Relaxed surfaces of CuLiGa2O4 (P-3m1)

Miller indices refer to the conventional cell with roughly a = 2.9 Å, c = 10.6 Å. A slab's termination, or an adsorbate's site, needn't be the most stable one. Unless it was free, the lattice is the bulk crystal's, which may come from another functional.

A (01-12) slab (5 Cu, 10 Ga, 5 Li and 20 O atoms), relaxed in r2SCAN:
40
Lattice="2.9348 0 0 0 11.6924 0 0 0 24.9062" pbc="T T F"
O 0 1.697 7.099
Ga 1.467 2.803 7.546
O 0 4.224 7.732
Cu 0 0.018 7.889
Li 1.467 5.809 7.863
O 0 7.397 8.044
Ga 1.467 8.569 8.394
O 0 9.948 8.542
O 1.467 2.783 9.486
Ga 0 4.075 9.722
O 1.467 5.414 10.008
Cu 1.467 1.088 10.198
Li 0 6.91 10.187
O 1.467 8.491 10.349
Ga 0 9.828 10.586
O 1.467 11.082 10.911
O 0 3.91 11.702
Ga 1.467 5.184 12.013
O 0 6.513 12.303
Cu 0 2.21 12.453
Li 1.467 8.056 12.453
O 0 9.599 12.603
Ga 1.467 10.928 12.893
O 0 0.51 13.205
O 1.467 5.03 13.995
Ga 0 6.284 14.32
O 1.467 7.621 14.557
Cu 1.467 3.332 14.708
Li 0 9.202 14.719
O 1.467 10.698 14.898
Ga 0 0.345 15.185
O 1.467 1.636 15.42
O 0 6.164 16.364
Ga 1.467 7.543 16.512
O 0 8.715 16.862
Cu 0 4.401 17.018
Li 1.467 10.303 17.043
O 0 0.196 17.174
Ga 1.467 1.616 17.36
O 0 2.723 17.807

A (01-11) slab (10 Cu, 20 Ga, 10 Li and 40 O atoms), relaxed in r2SCAN:
80
Lattice="5.8695 0 0 -1.4674 10.832 0 0 0 26.4931" pbc="T T F"
Li 0.001 5.422 7.312
O 1.406 6.668 7.622
O 4.464 6.667 7.622
O 2.937 1.804 7.84
O -0.001 1.811 7.852
Ga 2.935 7.611 8.16
Ga -0.001 7.791 8.226
Cu 2.954 0.021 8.334
Cu 5.85 0.024 8.335
Ga 1.477 2.766 8.539
Ga 4.393 2.771 8.539
O 1.489 9.023 8.655
O 4.379 9.024 8.653
O 0 4.166 8.911
O 2.934 4.11 9.039
Li 1.526 5.612 9.458
Li 4.345 5.613 9.458
O -0.001 7.209 10.102
O 2.935 7.166 10.072
O 1.446 2.371 10.422
O 4.423 2.37 10.422
Ga 1.473 8.435 10.597
Ga 4.396 8.432 10.598
Cu 1.445 0.57 10.82
Cu 4.424 0.565 10.812
Ga 0 3.592 10.948
Ga 2.935 3.573 10.946
O -0.002 9.603 11.191
O 2.936 9.593 11.19
O 1.461 4.82 11.482
O 4.409 4.821 11.478
Li 0.002 6.32 11.992
Li 2.932 6.313 12.007
O 1.47 7.787 12.525
O 4.399 7.789 12.532
O 0 3.006 12.839
O 2.936 3.005 12.831
Ga 0.001 9.023 13.08
Ga 2.933 9.02 13.087
Cu -0.001 1.193 13.249
Cu 2.936 1.192 13.244
Ga 1.466 4.195 13.413
Ga 4.404 4.197 13.406
O 1.468 10.212 13.654
O 4.401 10.213 13.662
O -0.003 5.43 13.968
O 2.938 5.429 13.961
Li 1.465 6.897 14.501
Li 4.404 6.904 14.486
O 0.007 8.398 15.011
O 2.928 8.397 15.015
O 1.47 3.614 15.302
O 4.401 3.624 15.304
Ga 1.467 9.625 15.545
Ga 4.402 9.644 15.547
Cu 1.49 1.815 15.673
Cu 4.38 1.82 15.681
Ga -0.006 4.783 15.896
Ga 2.941 4.785 15.895
O 1.489 0.014 16.071
O 4.381 0.015 16.071
O 1.468 6.009 16.391
O 4.402 6.051 16.421
Li -0.058 7.605 17.035
Li 2.992 7.604 17.035
O 4.403 9.108 17.454
O 1.467 9.051 17.583
O -0.021 4.194 17.838
O 2.958 4.193 17.84
Ga 2.944 10.446 17.954
Ga -0.01 10.451 17.954
Cu -0.019 2.365 18.159
Cu 2.954 2.362 18.159
Ga 1.468 5.427 18.267
Ga 4.401 5.606 18.333
O 2.935 0.574 18.641
O -0.002 0.581 18.653
O 0.061 6.549 18.871
O 2.873 6.55 18.871
Li 1.467 7.796 19.181

A (01-13) slab (10 Cu, 20 Ga, 10 Li and 40 O atoms), relaxed in r2SCAN:
80
Lattice="5.8695 0 0 -1.4674 13.0004 0 0 0 24.4327" pbc="T T F"
Cu 0 0.207 7.673
O 1.465 3.04 7.993
O 4.406 3.042 7.993
O 4.402 8.803 8.027
Li 0.021 7.27 8.105
Li 2.918 7.271 8.106
O 1.467 8.713 8.059
O 1.467 11.303 8.08
O 4.402 11.372 8.062
O 1.468 5.616 8.224
O 4.401 5.622 8.222
Ga 0.025 10.008 8.168
Ga 2.909 10.008 8.168
Ga 0.001 4.229 8.278
Ga 2.935 4.228 8.273
Cu 1.458 1.553 9.076
Cu 4.412 1.554 9.076
Ga 1.467 11.676 9.994
O 1.467 0.003 10.12
O 4.402 0.003 10.12
O -0.013 10.292 10.126
O 2.947 10.292 10.126
Ga 4.402 11.635 10.079
O 0 4.504 10.193
O 2.935 4.502 10.189
Ga 1.468 5.839 10.219
Ga 4.402 5.838 10.215
Li 1.467 8.713 10.21
Li 4.403 8.724 10.208
O -0.003 7.181 10.282
O 2.938 7.18 10.283
Cu 0 2.994 11.239
Cu 2.934 2.994 11.232
Ga 1.473 0.148 12.117
Ga 4.396 0.148 12.117
O 1.467 11.815 12.054
O 4.402 11.812 12.076
O -0.001 1.454 12.237
O 2.935 1.462 12.237
O 1.468 5.999 12.195
O 4.402 5.991 12.195
Li 0 10.227 12.216
Li 2.935 10.227 12.216
Ga -0.005 7.305 12.315
Ga 2.94 7.305 12.316
O 1.468 8.641 12.356
O 4.402 8.638 12.379
Cu 1.467 4.459 13.194
Cu 4.403 4.46 13.201
O 4.399 0.273 14.15
O 1.47 0.272 14.15
Ga 0 1.614 14.214
Ga 2.935 1.615 14.218
O 1.467 2.949 14.239
O 4.402 2.951 14.244
Li 1.467 11.73 14.225
Li 4.402 11.74 14.222
O 0 7.45 14.312
O 2.935 7.45 14.313
O 0.013 10.161 14.307
O 2.923 10.161 14.307
Ga 1.468 8.819 14.354
Ga 4.402 8.777 14.439
Cu 0.01 5.9 15.357
Cu 2.925 5.899 15.357
O -0.001 1.837 16.208
O 2.936 1.832 16.21
Ga 1.467 3.224 16.155
Ga 4.402 3.226 16.16
Li 1.446 0.183 16.328
Li 4.419 0.182 16.327
Ga -0.025 10.445 16.264
Ga 2.96 10.445 16.264
O 0.003 4.413 16.44
O 2.931 4.411 16.439
O 1.467 9.081 16.371
O 4.402 9.151 16.353
O 1.468 11.651 16.406
O 4.402 11.74 16.374
Cu 1.467 7.246 16.76
